Relaxed surfaces of MoS4W (P-6)

Miller indices refer to the conventional cell with roughly a = 8.4 Å, c = 13.0 Å. A slab's termination, or an adsorbate's site, needn't be the most stable one. Unless it was free, the lattice is the bulk crystal's, which may come from another functional.

A (0001) slab (7 Mo, 28 S and 7 W atoms), relaxed in r2SCAN+rVV10 with the first 14 atoms held:
42
Lattice="8.3894 0 0 -4.1947 7.2654 0 0 0 24.3632" pbc="T T F"
S 0 0 10.504
S 2.988 1.043 10.495
S 5.993 2.066 10.495
S 0.6 3.118 10.502
S 3.604 4.157 10.495
S -1.794 5.187 10.502
S 1.195 6.226 10.502
S 3.605 0.686 13.88
S 0.6 1.725 13.872
S 5.993 2.779 13.88
S 2.987 3.801 13.88
S 0 4.844 13.87
S -3 5.884 13.872
S 2.401 6.922 13.872
S 0 0 7.376
S 2.993 1.039 7.375
S 5.993 2.072 7.375
S 0.599 3.114 7.375
S 3.598 4.154 7.375
S -1.797 5.189 7.375
S 1.198 6.227 7.375
W 4.79 0.69 8.936
W -0.597 1.729 8.938
W 2.397 2.772 8.936
W 5.397 3.804 8.936
W 0 4.844 8.936
W 2.996 5.884 8.938
W -2.399 6.918 8.938
Mo 0 0 15.432
Mo 5.397 1.04 15.433
Mo 2.397 2.071 15.433
Mo -0.597 3.115 15.43
Mo 4.79 4.154 15.433
Mo 1.796 5.191 15.43
Mo -1.198 6.225 15.43
S 3.598 0.689 16.988
S 0.599 1.729 16.988
S 5.993 2.772 16.988
S 2.993 3.805 16.988
S 0 4.844 16.987
S -2.997 5.882 16.988
S 2.397 6.92 16.988
